Relaxed structures from a DFT study of an adlayer of SiH on Cu(111)

They can include metastable forms and reference structures, such as a clean host or a free molecule. Learned potentials proposed many of the starting structures, and made any amorphous part.

A slab (Cu64H8Si8), relaxed in rev-vdW-DF2 with the first 32 atoms held:
80
Lattice="10.2041 0 0 -5.102 8.837 0 0 0 22.5" pbc="T T F"
Cu 1.276 0.736 6
Cu 3.826 0.736 6
Cu 6.378 0.736 6
Cu 8.929 0.736 6
Cu 0 2.946 6
Cu 2.551 2.946 6
Cu 5.102 2.946 6
Cu 7.653 2.946 6
Cu -1.276 5.155 6
Cu 1.275 5.155 6
Cu 3.826 5.155 6
Cu 6.378 5.155 6
Cu -2.551 7.364 6
Cu 0 7.364 6
Cu 2.551 7.364 6
Cu 5.102 7.364 6
Cu 0 0 8.083
Cu 2.551 0 8.083
Cu 5.102 0 8.083
Cu 7.653 0 8.083
Cu -1.276 2.209 8.083
Cu 1.275 2.209 8.083
Cu 3.826 2.209 8.083
Cu 6.378 2.209 8.083
Cu -2.551 4.418 8.083
Cu 0 4.418 8.083
Cu 2.551 4.418 8.083
Cu 5.102 4.418 8.083
Cu -3.827 6.628 8.083
Cu -1.276 6.628 8.083
Cu 1.276 6.628 8.083
Cu 3.826 6.628 8.083
Cu 7.636 1.492 10.139
Cu 1.252 3.687 10.128
Cu -0.036 5.903 10.147
Cu -1.314 8.106 10.15
Cu 1.247 8.144 10.116
Cu -0.007 1.495 10.162
Cu 2.508 1.492 10.173
Cu 5.058 1.488 10.157
Cu -1.312 3.681 10.166
Cu 3.801 3.696 10.151
Cu 6.365 3.72 10.198
Cu -2.584 5.919 10.198
Cu 2.528 5.906 10.152
Cu 5.08 5.909 10.179
Cu -3.842 8.101 10.189
Cu 3.802 8.117 10.162
Cu 3.745 0.778 12.233
Cu 6.315 0.811 12.203
Cu 8.931 0.819 12.199
Cu 5.051 2.984 12.216
Cu -1.356 5.122 12.23
Cu 1.228 5.144 12.191
Cu 3.804 5.163 12.244
Cu 0 7.393 12.168
Cu 2.444 7.411 12.198
Cu 1.231 0.746 12.306
Cu 7.583 2.941 12.31
Cu -0.027 2.977 12.257
Cu 2.522 2.97 12.261
Cu 5.046 7.391 12.277
Cu 6.336 5.209 12.368
Cu -2.583 7.393 12.362
Si 7.609 1.199 14.204
Si 0.036 4.66 14.218
Si 2.455 4.752 14.241
Si -1.857 6.085 14.337
Si 4.299 6.264 14.309
Si 0.975 8.237 14.259
Si -1.378 8.413 14.283
Si 4.455 8.649 14.271
H -0.186 3.379 14.986
H 2.775 3.475 14.986
H 0.43 0.312 15.196
H 1.502 7.16 15.175
H 7.613 2.229 15.299
H 5.28 5.704 15.3
H 3.067 0.327 15.409
H -2.815 5.545 15.36

A slab (Cu64H8Si8), relaxed in rev-vdW-DF2 with the first 32 atoms held:
80
Lattice="10.2041 0 0 -5.102 8.837 0 0 0 22.5" pbc="T T F"
Cu 1.276 0.736 6
Cu 3.826 0.736 6
Cu 6.378 0.736 6
Cu 8.929 0.736 6
Cu 0 2.946 6
Cu 2.551 2.946 6
Cu 5.102 2.946 6
Cu 7.653 2.946 6
Cu -1.276 5.155 6
Cu 1.275 5.155 6
Cu 3.826 5.155 6
Cu 6.378 5.155 6
Cu -2.551 7.364 6
Cu 0 7.364 6
Cu 2.551 7.364 6
Cu 5.102 7.364 6
Cu 0 0 8.083
Cu 2.551 0 8.083
Cu 5.102 0 8.083
Cu 7.653 0 8.083
Cu -1.276 2.209 8.083
Cu 1.275 2.209 8.083
Cu 3.826 2.209 8.083
Cu 6.378 2.209 8.083
Cu -2.551 4.418 8.083
Cu 0 4.418 8.083
Cu 2.551 4.418 8.083
Cu 5.102 4.418 8.083
Cu -3.827 6.628 8.083
Cu -1.276 6.628 8.083
Cu 1.276 6.628 8.083
Cu 3.826 6.628 8.083
Cu 7.628 1.516 10.148
Cu -2.559 5.914 10.128
Cu -0.032 5.905 10.147
Cu 5.078 5.917 10.135
Cu 3.797 8.065 10.135
Cu -0.031 1.498 10.151
Cu 2.524 1.495 10.162
Cu 5.095 1.491 10.165
Cu -1.28 3.676 10.218
Cu 1.252 3.673 10.187
Cu 3.79 3.71 10.168
Cu 6.353 3.695 10.177
Cu 2.525 5.904 10.161
Cu -3.856 8.098 10.167
Cu -1.282 8.125 10.154
Cu 1.253 8.122 10.185
Cu 8.843 0.639 12.083
Cu 6.336 5.245 12.144
Cu 1.274 0.741 12.191
Cu 3.805 0.771 12.225
Cu -1.317 5.152 12.23
Cu 1.233 5.158 12.18
Cu 3.817 5.244 12.222
Cu -2.545 7.431 12.236
Cu 6.344 0.792 12.278
Cu 2.535 2.95 12.327
Cu 5.018 2.957 12.257
Cu -0.049 7.432 12.292
Cu 2.445 7.361 12.348
Cu 7.588 3.037 12.371
Cu 0.025 2.93 12.491
Cu 5.069 7.404 12.456
Si -0.093 0.864 14.026
Si 7.845 1.479 14.062
Si 7.512 4.654 14.239
Si 5.235 5.574 14.241
Si -1.321 6.672 14.249
Si 3.818 3.647 14.304
Si 1.478 4.063 14.315
Si 1.041 6.42 14.259
H 4.226 2.612 15.319
H 5.074 6.59 15.343
H 1.818 7.191 15.292
H -1.849 7.647 15.269
H 0.502 0.576 15.376
H 7.151 1.271 15.38
H 0.722 3.388 15.428
H 7.742 3.853 15.502

A slab (Cu64H8Si8), relaxed in rev-vdW-DF2 with the first 32 atoms held:
80
Lattice="10.2041 0 0 -5.102 8.837 0 0 0 22.5" pbc="T T F"
Cu 1.276 0.736 6
Cu 3.826 0.736 6
Cu 6.378 0.736 6
Cu 8.929 0.736 6
Cu 0 2.946 6
Cu 2.551 2.946 6
Cu 5.102 2.946 6
Cu 7.653 2.946 6
Cu -1.276 5.155 6
Cu 1.275 5.155 6
Cu 3.826 5.155 6
Cu 6.378 5.155 6
Cu -2.551 7.364 6
Cu 0 7.364 6
Cu 2.551 7.364 6
Cu 5.102 7.364 6
Cu 0 0 8.083
Cu 2.551 0 8.083
Cu 5.102 0 8.083
Cu 7.653 0 8.083
Cu -1.276 2.209 8.083
Cu 1.275 2.209 8.083
Cu 3.826 2.209 8.083
Cu 6.378 2.209 8.083
Cu -2.551 4.418 8.083
Cu 0 4.418 8.083
Cu 2.551 4.418 8.083
Cu 5.102 4.418 8.083
Cu -3.827 6.628 8.083
Cu -1.276 6.628 8.083
Cu 1.276 6.628 8.083
Cu 3.826 6.628 8.083
Cu 7.64 1.481 10.139
Cu 2.547 5.905 10.142
Cu -1.282 8.134 10.146
Cu 1.266 8.121 10.15
Cu -0.032 1.51 10.169
Cu 2.513 1.465 10.171
Cu 5.089 1.478 10.174
Cu -1.276 3.702 10.211
Cu 1.262 3.689 10.158
Cu 3.788 3.698 10.154
Cu 6.331 3.705 10.16
Cu -2.567 5.903 10.163
Cu -0.05 5.904 10.172
Cu 5.09 5.912 10.15
Cu -3.851 8.093 10.168
Cu 3.802 8.101 10.166
Cu 1.197 0.706 12.237
Cu 8.843 0.677 12.214
Cu 2.514 2.904 12.247
Cu 7.584 2.972 12.166
Cu 1.268 5.177 12.157
Cu 3.84 5.214 12.24
Cu 6.339 5.245 12.242
Cu -2.553 7.446 12.227
Cu 0.008 7.485 12.21
Cu 3.792 0.763 12.31
Cu 6.363 0.795 12.293
Cu 5.005 2.931 12.251
Cu 2.493 7.356 12.293
Cu 5.056 7.379 12.31
Cu 0.034 3.008 12.378
Cu -1.382 5.141 12.391
Si -0.152 1.36 14.088
Si -1.205 6.815 14.079
Si 7.713 1.709 14.198
Si 1.133 6.439 14.186
Si 3.661 3.198 14.312
Si 1.393 4.004 14.259
Si 7.441 4.142 14.266
Si 5.188 4.994 14.309
H 0.537 0.906 15.344
H 6.918 1.02 15.275
H 5.032 6.072 15.347
H 1.934 7.104 15.274
H -1.881 7.261 15.345
H 3.841 2.127 15.353
H 0.657 3.571 15.505
H -2.009 4.588 15.496

A slab (Cu64H10Si10), relaxed in rev-vdW-DF2 with the first 32 atoms held:
84
Lattice="10.2041 0 0 -5.102 8.837 0 0 0 22.5" pbc="T T F"
Cu 1.276 0.736 6
Cu 3.826 0.736 6
Cu 6.378 0.736 6
Cu 8.929 0.736 6
Cu 0 2.946 6
Cu 2.551 2.946 6
Cu 5.102 2.946 6
Cu 7.653 2.946 6
Cu -1.276 5.155 6
Cu 1.275 5.155 6
Cu 3.826 5.155 6
Cu 6.378 5.155 6
Cu -2.551 7.364 6
Cu 0 7.364 6
Cu 2.551 7.364 6
Cu 5.102 7.364 6
Cu 0 0 8.083
Cu 2.551 0 8.083
Cu 5.102 0 8.083
Cu 7.653 0 8.083
Cu -1.276 2.209 8.083
Cu 1.275 2.209 8.083
Cu 3.826 2.209 8.083
Cu 6.378 2.209 8.083
Cu -2.551 4.418 8.083
Cu 0 4.418 8.083
Cu 2.551 4.418 8.083
Cu 5.102 4.418 8.083
Cu -3.827 6.628 8.083
Cu -1.276 6.628 8.083
Cu 1.276 6.628 8.083
Cu 3.826 6.628 8.083
Cu 2.507 1.476 10.146
Cu 5.043 1.505 10.073
Cu 7.669 1.491 10.102
Cu 6.358 3.679 10.138
Cu -1.287 8.094 10.14
Cu 1.267 8.111 10.118
Cu -0.011 1.461 10.189
Cu -1.266 3.705 10.153
Cu 1.264 3.72 10.208
Cu 3.819 3.707 10.171
Cu -2.548 5.873 10.17
Cu 0.001 5.918 10.225
Cu 2.549 5.89 10.211
Cu 5.076 5.917 10.224
Cu -3.846 8.091 10.212
Cu 3.827 8.112 10.193
Cu 6.3 0.85 12.023
Cu 3.799 0.746 12.172
Cu -0.055 2.879 12.218
Cu 2.614 2.896 12.206
Cu 7.645 2.956 12.186
Cu 6.381 5.063 12.205
Cu -2.488 7.362 12.2
Cu 2.497 7.416 12.208
Cu 1.259 0.687 12.344
Cu 8.829 0.772 12.312
Cu 5.097 2.938 12.263
Cu -1.244 5.132 12.342
Cu -0.012 7.464 12.317
Cu 3.836 5.117 12.386
Cu 1.261 5.32 12.447
Cu 4.934 7.439 12.432
Si 5.154 0.446 14.115
Si 7.252 1.663 14.127
Si 1.302 2.167 14.13
Si 5.267 5.798 14.148
Si -2.542 5.858 14.117
Si -3.695 7.944 14.134
Si 0.048 4.194 14.15
Si 2.53 4.223 14.159
Si 1.226 7.207 14.337
Si 3.286 8.403 14.339
H 4.237 0.882 15.229
H 7.359 2.611 15.294
H 1.262 1.682 15.55
H -2.112 5.647 15.538
H -0.409 4.34 15.566
H 2.949 4.469 15.578
H 4.884 5.516 15.57
H 0.928 6.461 15.607
H 4.078 8.278 15.608
H -3.603 8.384 15.562

A slab (Cu64H10Si10), relaxed in rev-vdW-DF2 with the first 32 atoms held:
84
Lattice="10.2041 0 0 -5.102 8.837 0 0 0 22.5" pbc="T T F"
Cu 1.276 0.736 6
Cu 3.826 0.736 6
Cu 6.378 0.736 6
Cu 8.929 0.736 6
Cu 0 2.946 6
Cu 2.551 2.946 6
Cu 5.102 2.946 6
Cu 7.653 2.946 6
Cu -1.276 5.155 6
Cu 1.275 5.155 6
Cu 3.826 5.155 6
Cu 6.378 5.155 6
Cu -2.551 7.364 6
Cu 0 7.364 6
Cu 2.551 7.364 6
Cu 5.102 7.364 6
Cu 0 0 8.083
Cu 2.551 0 8.083
Cu 5.102 0 8.083
Cu 7.653 0 8.083
Cu -1.276 2.209 8.083
Cu 1.275 2.209 8.083
Cu 3.826 2.209 8.083
Cu 6.378 2.209 8.083
Cu -2.551 4.418 8.083
Cu 0 4.418 8.083
Cu 2.551 4.418 8.083
Cu 5.102 4.418 8.083
Cu -3.827 6.628 8.083
Cu -1.276 6.628 8.083
Cu 1.276 6.628 8.083
Cu 3.826 6.628 8.083
Cu 5.051 1.491 10.14
Cu -1.329 3.684 10.126
Cu 3.812 3.687 10.105
Cu -2.561 5.924 10.124
Cu 2.516 5.888 10.148
Cu 1.254 8.111 10.132
Cu -0.02 1.444 10.21
Cu 2.54 1.463 10.209
Cu 7.671 1.502 10.236
Cu 1.245 3.688 10.168
Cu 6.382 3.693 10.17
Cu -0.01 5.9 10.155
Cu 5.067 5.899 10.157
Cu -3.829 8.136 10.167
Cu -1.296 8.107 10.191
Cu 3.817 8.132 10.155
Cu 6.272 0.763 12.117
Cu 2.55 7.359 12.137
Cu -0.15 2.948 12.15
Cu 2.556 2.993 12.181
Cu 5.068 2.99 12.174
Cu 3.778 5.136 12.208
Cu -1.342 5.154 12.162
Cu 6.401 5.185 12.185
Cu -0.061 7.337 12.249
Cu 5.089 7.431 12.193
Cu 1.267 5.183 12.338
Cu -2.612 7.373 12.291
Cu 3.791 0.676 12.43
Cu 1.26 0.804 12.38
Cu 8.927 0.736 12.605
Cu 7.533 2.949 12.563
Si -0.095 4.417 14.059
Si 5.973 6.453 14.139
Si 7.29 1.153 14.213
Si 3.791 7.635 14.237
Si 0.24 8.603 14.224
Si 2.641 1.531 14.328
Si 0.354 2.098 14.314
Si 3.714 3.635 14.274
Si 6.063 4.019 14.28
Si 1.546 6.585 14.291
H -0.973 4.952 15.161
H -3.341 7.06 15.194
H 3.112 4.574 15.283
H -0.334 1.552 15.532
H 2.731 0.73 15.594
H 7.59 1.57 15.622
H 6.804 3.828 15.579
H 3.955 8.205 15.628
H -0.444 8.693 15.554
H 1.493 6.109 15.725

A slab (Cu64H10Si10), relaxed in rev-vdW-DF2 with the first 32 atoms held:
84
Lattice="10.2041 0 0 -5.102 8.837 0 0 0 22.5" pbc="T T F"
Cu 1.276 0.736 6
Cu 3.826 0.736 6
Cu 6.378 0.736 6
Cu 8.929 0.736 6
Cu 0 2.946 6
Cu 2.551 2.946 6
Cu 5.102 2.946 6
Cu 7.653 2.946 6
Cu -1.276 5.155 6
Cu 1.275 5.155 6
Cu 3.826 5.155 6
Cu 6.378 5.155 6
Cu -2.551 7.364 6
Cu 0 7.364 6
Cu 2.551 7.364 6
Cu 5.102 7.364 6
Cu 0 0 8.083
Cu 2.551 0 8.083
Cu 5.102 0 8.083
Cu 7.653 0 8.083
Cu -1.276 2.209 8.083
Cu 1.275 2.209 8.083
Cu 3.826 2.209 8.083
Cu 6.378 2.209 8.083
Cu -2.551 4.418 8.083
Cu 0 4.418 8.083
Cu 2.551 4.418 8.083
Cu 5.102 4.418 8.083
Cu -3.827 6.628 8.083
Cu -1.276 6.628 8.083
Cu 1.276 6.628 8.083
Cu 3.826 6.628 8.083
Cu -0.016 1.482 10.112
Cu 2.544 1.479 10.131
Cu -1.306 3.694 10.143
Cu 1.287 3.714 10.091
Cu 5.075 1.473 10.206
Cu 7.614 1.511 10.168
Cu 3.846 3.679 10.154
Cu 6.356 3.673 10.211
Cu -2.57 5.881 10.183
Cu -0.011 5.879 10.167
Cu 2.53 5.92 10.15
Cu 5.095 5.921 10.18
Cu -3.845 8.127 10.192
Cu -1.314 8.086 10.185
Cu 1.246 8.123 10.198
Cu 3.782 8.111 10.157
Cu 0.035 2.992 12.09
Cu 3.711 0.743 12.238
Cu 8.927 0.817 12.151
Cu 2.559 2.946 12.175
Cu 3.777 5.156 12.182
Cu -0.031 7.271 12.221
Cu 1.229 0.82 12.271
Cu 6.427 0.822 12.3
Cu -1.28 5.12 12.307
Cu 1.29 5.145 12.291
Cu 6.352 5.103 12.277
Cu -2.654 7.315 12.305
Cu 2.49 7.329 12.305
Cu 4.998 7.477 12.25
Cu 5.104 2.904 12.421
Cu 7.676 2.985 12.375
Si 6.091 6.66 14.097
Si -1.354 7.923 14.08
Si 3.752 8.202 14.145
Si 4.973 1.155 14.181
Si 1.316 2.518 14.174
Si -0.809 3.624 14.223
Si 1.158 7.897 14.18
Si 5.131 4.428 14.281
Si 2.724 4.459 14.269
Si 8.089 1.656 14.357
H 1.488 1.399 15.175
H -1.001 4.645 15.313
H 2.135 5.397 15.289
H 5.752 3.862 15.529
H -3.796 7.11 15.493
H -1.554 7.447 15.49
H 4.82 1.738 15.555
H 7.218 1.714 15.583
H 1.195 7.296 15.56
H 3.864 7.676 15.556

A slab (Cu64H10Si10), relaxed in rev-vdW-DF2 with the first 32 atoms held:
84
Lattice="10.2041 0 0 -5.102 8.837 0 0 0 22.5" pbc="T T F"
Cu 1.276 0.736 6
Cu 3.826 0.736 6
Cu 6.378 0.736 6
Cu 8.929 0.736 6
Cu 0 2.946 6
Cu 2.551 2.946 6
Cu 5.102 2.946 6
Cu 7.653 2.946 6
Cu -1.276 5.155 6
Cu 1.275 5.155 6
Cu 3.826 5.155 6
Cu 6.378 5.155 6
Cu -2.551 7.364 6
Cu 0 7.364 6
Cu 2.551 7.364 6
Cu 5.102 7.364 6
Cu 0 0 8.083
Cu 2.551 0 8.083
Cu 5.102 0 8.083
Cu 7.653 0 8.083
Cu -1.276 2.209 8.083
Cu 1.275 2.209 8.083
Cu 3.826 2.209 8.083
Cu 6.378 2.209 8.083
Cu -2.551 4.418 8.083
Cu 0 4.418 8.083
Cu 2.551 4.418 8.083
Cu 5.102 4.418 8.083
Cu -3.827 6.628 8.083
Cu -1.276 6.628 8.083
Cu 1.276 6.628 8.083
Cu 3.826 6.628 8.083
Cu 2.53 1.503 10.127
Cu 5.077 1.509 10.124
Cu 7.652 1.467 10.098
Cu -1.298 3.688 10.146
Cu 6.351 3.684 10.122
Cu -0.011 1.494 10.161
Cu 1.262 3.692 10.194
Cu 3.834 3.695 10.203
Cu -2.574 5.921 10.165
Cu -0.011 5.913 10.165
Cu 2.522 5.885 10.205
Cu 5.074 5.931 10.157
Cu -3.814 8.137 10.202
Cu -1.296 8.088 10.205
Cu 1.267 8.087 10.166
Cu 3.796 8.107 10.177
Cu 3.815 0.793 12.128
Cu 6.345 0.77 12.093
Cu 6.35 5.132 12.135
Cu 1.217 0.847 12.25
Cu 8.909 0.791 12.225
Cu 7.582 2.925 12.154
Cu -1.312 5.177 12.181
Cu 5.112 7.474 12.21
Cu -0.037 2.979 12.316
Cu 2.548 2.97 12.281
Cu 1.202 5.131 12.328
Cu 3.753 5.141 12.284
Cu -0.018 7.369 12.306
Cu 2.508 7.359 12.363
Cu 5.096 2.936 12.506
Cu -2.532 7.306 12.504
Si 2.624 1.422 14.119
Si 3.995 6.766 14.11
Si -0.553 4.354 14.237
Si 5.111 4.651 14.205
Si -2.736 5.513 14.238
Si -3.942 8.251 14.162
Si 1.272 8.252 14.182
Si 6.653 1.79 14.252
Si -1.204 2.09 14.301
Si -1.138 8.293 14.282
H 0.353 4.873 15.32
H -0.496 1.321 15.393
H 2.52 2.258 15.368
H 5.949 2.224 15.508
H 4.739 4.038 15.525
H 3.684 7.204 15.509
H 1.501 7.6 15.516
H -1.332 7.593 15.605
H -4.085 8.084 15.649
H -2.773 6.025 15.655

A slab (Cu64H12Si12), relaxed in rev-vdW-DF2 with the first 32 atoms held:
88
Lattice="10.2041 0 0 -5.102 8.837 0 0 0 22.5" pbc="T T F"
Cu 1.276 0.736 6
Cu 3.826 0.736 6
Cu 6.378 0.736 6
Cu 8.929 0.736 6
Cu 0 2.946 6
Cu 2.551 2.946 6
Cu 5.102 2.946 6
Cu 7.653 2.946 6
Cu -1.276 5.155 6
Cu 1.275 5.155 6
Cu 3.826 5.155 6
Cu 6.378 5.155 6
Cu -2.551 7.364 6
Cu 0 7.364 6
Cu 2.551 7.364 6
Cu 5.102 7.364 6
Cu 0 0 8.083
Cu 2.551 0 8.083
Cu 5.102 0 8.083
Cu 7.653 0 8.083
Cu -1.276 2.209 8.083
Cu 1.275 2.209 8.083
Cu 3.826 2.209 8.083
Cu 6.378 2.209 8.083
Cu -2.551 4.418 8.083
Cu 0 4.418 8.083
Cu 2.551 4.418 8.083
Cu 5.102 4.418 8.083
Cu -3.827 6.628 8.083
Cu -1.276 6.628 8.083
Cu 1.276 6.628 8.083
Cu 3.826 6.628 8.083
Cu 5.063 1.488 10.106
Cu 1.247 3.704 10.126
Cu 3.832 3.71 10.109
Cu 6.372 3.66 10.11
Cu -2.541 5.903 10.119
Cu 1.258 8.084 10.127
Cu 2.525 1.43 10.174
Cu -0.007 1.458 10.195
Cu 7.692 1.499 10.176
Cu -1.317 3.724 10.184
Cu 2.524 5.853 10.184
Cu 5.044 5.932 10.17
Cu -3.861 8.113 10.189
Cu -1.244 8.12 10.174
Cu 3.826 8.122 10.195
Cu -0.01 5.901 10.285
Cu 6.363 5.134 12.049
Cu 6.337 0.763 12.057
Cu -0.031 2.959 12.126
Cu 2.566 2.97 12.057
Cu 5.088 2.954 12.137
Cu -2.55 7.383 12.11
Cu 2.536 7.352 12.127
Cu 3.826 0.791 12.347
Cu 7.589 2.944 12.354
Cu 3.85 5.125 12.354
Cu 1.293 0.704 12.455
Cu 8.933 0.789 12.458
Cu -1.27 5.11 12.484
Cu 1.294 5.201 12.481
Cu -0.066 7.382 12.482
Cu 5.035 7.366 12.458
Si 5.225 0.302 14.213
Si 7.304 1.476 14.205
Si 0.236 1.779 14.249
Si 2.706 1.76 14.214
Si 2.715 4.148 14.203
Si 7.323 4.418 14.201
Si 5.261 5.631 14.202
Si -3.683 7.755 14.238
Si 0.244 4.101 14.273
Si -1.677 6.589 14.255
Si 1.395 7.008 14.266
Si 3.41 8.164 14.256
H 4.774 0.235 15.645
H -0.178 1.277 15.598
H 2.872 1.341 15.648
H 7.559 1.884 15.629
H 7.593 4.059 15.636
H -0.202 4.576 15.623
H 2.953 4.577 15.623
H 4.817 5.688 15.638
H 1.166 6.407 15.619
H -1.083 6.696 15.627
H 4.048 8.014 15.604
H -3.886 8.338 15.603

A slab (Cu64H12Si12), relaxed in rev-vdW-DF2 with the first 32 atoms held:
88
Lattice="10.2041 0 0 -5.102 8.837 0 0 0 22.5" pbc="T T F"
Cu 1.276 0.736 6
Cu 3.826 0.736 6
Cu 6.378 0.736 6
Cu 8.929 0.736 6
Cu 0 2.946 6
Cu 2.551 2.946 6
Cu 5.102 2.946 6
Cu 7.653 2.946 6
Cu -1.276 5.155 6
Cu 1.275 5.155 6
Cu 3.826 5.155 6
Cu 6.378 5.155 6
Cu -2.551 7.364 6
Cu 0 7.364 6
Cu 2.551 7.364 6
Cu 5.102 7.364 6
Cu 0 0 8.083
Cu 2.551 0 8.083
Cu 5.102 0 8.083
Cu 7.653 0 8.083
Cu -1.276 2.209 8.083
Cu 1.275 2.209 8.083
Cu 3.826 2.209 8.083
Cu 6.378 2.209 8.083
Cu -2.551 4.418 8.083
Cu 0 4.418 8.083
Cu 2.551 4.418 8.083
Cu 5.102 4.418 8.083
Cu -3.827 6.628 8.083
Cu -1.276 6.628 8.083
Cu 1.276 6.628 8.083
Cu 3.826 6.628 8.083
Cu -0.01 1.483 10.096
Cu 1.298 3.695 10.114
Cu -0.023 5.879 10.131
Cu 2.522 5.917 10.102
Cu 5.114 5.926 10.14
Cu 3.828 8.082 10.142
Cu 2.517 1.482 10.218
Cu 5.082 1.462 10.241
Cu 7.609 1.508 10.184
Cu 3.822 3.636 10.167
Cu -1.351 3.719 10.175
Cu 6.339 3.656 10.197
Cu -2.534 5.928 10.178
Cu -3.85 8.122 10.233
Cu -1.308 8.107 10.168
Cu 1.282 8.143 10.172
Cu -0.001 2.993 12.043
Cu 8.915 0.745 12.078
Cu 3.799 5.155 12.054
Cu 6.418 5.159 12.12
Cu 0.015 7.328 12.134
Cu 1.279 5.159 12.155
Cu 2.563 7.337 12.235
Cu 3.741 0.691 12.266
Cu 6.451 0.739 12.434
Cu 1.238 0.798 12.354
Cu 2.516 2.979 12.389
Cu -1.213 5.182 12.379
Cu -2.611 7.378 12.357
Cu 5.046 2.872 12.463
Cu 7.647 3.02 12.51
Cu 5.062 7.427 12.456
Si -0.126 0.388 14.249
Si 4.966 1.042 14.218
Si 8.021 1.484 14.238
Si 1.106 2.473 14.225
Si -0.953 3.705 14.246
Si 3.665 4.007 14.198
Si 6.085 4.047 14.238
Si 3.679 6.401 14.172
Si 6.233 6.395 14.187
Si 1.388 7.878 14.193
Si -0.419 6.298 14.407
Si -1.824 8.211 14.415
H 7.443 1.548 15.619
H 5.087 1.693 15.564
H 1.633 2.405 15.631
H 3.376 3.634 15.622
H 6.526 3.575 15.59
H -3.707 6.739 15.625
H 3.637 6.78 15.628
H 1.761 8.086 15.637
H -4.975 8.619 15.597
H -2.597 8.678 15.617
H -1.407 3.921 15.668
H 0.128 5.795 15.729

A slab (Cu64H12Si12), relaxed in rev-vdW-DF2 with the first 32 atoms held:
88
Lattice="10.2041 0 0 -5.102 8.837 0 0 0 22.5" pbc="T T F"
Cu 1.276 0.736 6
Cu 3.826 0.736 6
Cu 6.378 0.736 6
Cu 8.929 0.736 6
Cu 0 2.946 6
Cu 2.551 2.946 6
Cu 5.102 2.946 6
Cu 7.653 2.946 6
Cu -1.276 5.155 6
Cu 1.275 5.155 6
Cu 3.826 5.155 6
Cu 6.378 5.155 6
Cu -2.551 7.364 6
Cu 0 7.364 6
Cu 2.551 7.364 6
Cu 5.102 7.364 6
Cu 0 0 8.083
Cu 2.551 0 8.083
Cu 5.102 0 8.083
Cu 7.653 0 8.083
Cu -1.276 2.209 8.083
Cu 1.275 2.209 8.083
Cu 3.826 2.209 8.083
Cu 6.378 2.209 8.083
Cu -2.551 4.418 8.083
Cu 0 4.418 8.083
Cu 2.551 4.418 8.083
Cu 5.102 4.418 8.083
Cu -3.827 6.628 8.083
Cu -1.276 6.628 8.083
Cu 1.276 6.628 8.083
Cu 3.826 6.628 8.083
Cu 0.006 1.441 10.12
Cu 7.645 1.484 10.114
Cu -1.316 3.729 10.113
Cu 1.258 3.688 10.108
Cu 6.351 3.665 10.116
Cu 5.063 5.887 10.113
Cu 3.786 8.113 10.11
Cu 2.535 1.47 10.191
Cu 5.061 1.49 10.199
Cu 3.82 3.7 10.205
Cu -2.537 5.942 10.172
Cu -0.033 5.913 10.212
Cu 2.547 5.898 10.193
Cu -3.786 8.119 10.177
Cu 1.252 8.082 10.203
Cu -1.267 8.117 10.277
Cu -0.082 2.926 12.064
Cu 6.354 5.15 12.066
Cu 5.082 7.383 12.059
Cu 6.433 0.795 12.158
Cu 8.912 0.752 12.181
Cu 2.476 2.951 12.204
Cu 7.644 2.959 12.174
Cu 1.227 5.133 12.192
Cu 5.102 2.977 12.332
Cu 2.573 7.374 12.299
Cu 1.202 0.71 12.434
Cu 3.717 0.829 12.371
Cu -1.373 5.152 12.433
Cu 3.757 5.124 12.453
Cu 0.011 7.253 12.468
Cu -2.517 7.413 12.506
Si 1.548 8.329 14.129
Si 5.497 1.639 14.176
Si -1.393 3.491 14.232
Si 5.25 4.512 14.189
Si 3.986 6.751 14.156
Si -4.124 7.845 14.241
Si -0.295 1.463 14.259
Si 1.994 1.954 14.339
Si 2.231 4.286 14.261
Si 0.111 5.288 14.324
Si -2.971 5.792 14.26
Si -0.853 8.454 14.292
H 7.776 3.412 15.326
H 9.324 0.669 15.399
H 5.969 2.042 15.546
H 2.697 1.431 15.556
H 4.913 4.107 15.594
H 2.783 4.643 15.61
H -2.337 5.811 15.621
H 0.015 6.097 15.582
H 3.5 6.7 15.574
H -1.375 8.062 15.639
H 1.999 8.318 15.56
H -3.836 8.379 15.614
